Relaxed structures from a DFT study of anatase TiO2 with 2 Ge for Ti in 8 formula units; one quasi-random cell, stress-free

They can include metastable forms, forms that only their symmetry keeps from distorting, and reference structures, such as a clean host or a free molecule. Many lattices were held, and may come from another functional. Learned potentials proposed many of the starting structures, and made any amorphous part.

A crystal, started in the anatase structure (GeTi3O8), relaxed in PBEsol with the lattice free:
{"group": "C2/m", "cell": {"a": 7.511, "b": 7.475, "c": 9.541, "beta": 90.2}, "sites": [["Ge", "4i", 0.1213, 0.5, 0.3792], ["O", "4i", 0.1244, 0.5, 0.578], ["O", "4i", 0.1258, 0, 0.1714], ["O", "4i", 0.1261, 0.5, 0.1776], ["O", "4i", 0.1282, 0, 0.5824], ["O", "8j", 0.1234, 0.2533, 0.3354], ["O", "8j", 0.1246, 0.2524, 0.9185], ["Ti", "4i", 0.1201, 0, 0.3764], ["Ti", "8j", 0.1261, 0.2505, 0.1264]]}

A crystal, started in the anatase structure (GeTi3O8), relaxed in r2SCAN+rVV10 with the lattice free:
{"group": "C2/m", "cell": {"a": 7.508, "b": 7.481, "c": 9.49, "beta": 90.17}, "sites": [["Ge", "4i", 0.1218, 0.5, 0.3794], ["O", "4i", 0.1234, 0.5, 0.5791], ["O", "4i", 0.1254, 0, 0.171], ["O", "4i", 0.126, 0.5, 0.1776], ["O", "4i", 0.1288, 0, 0.5837], ["O", "8j", 0.1237, 0.2537, 0.3372], ["O", "8j", 0.1247, 0.2525, 0.9177], ["Ti", "4i", 0.1211, 0, 0.3767], ["Ti", "8j", 0.1259, 0.2507, 0.127]]}

A crystal, started in the anatase structure (GeTi3O8), relaxed in LDA with the lattice free:
{"group": "C2/m", "cell": {"a": 7.45, "b": 7.415, "c": 9.461, "beta": 90.23}, "sites": [["Ge", "4i", 0.1215, 0.5, 0.3793], ["O", "4i", 0.1242, 0.5, 0.5786], ["O", "4i", 0.1258, 0, 0.1713], ["O", "4i", 0.1264, 0.5, 0.1774], ["O", "4i", 0.1285, 0, 0.5828], ["O", "8j", 0.1233, 0.2535, 0.3359], ["O", "8j", 0.1246, 0.2525, 0.9182], ["Ti", "4i", 0.1203, 0, 0.3763], ["Ti", "8j", 0.1261, 0.2505, 0.1264]]}
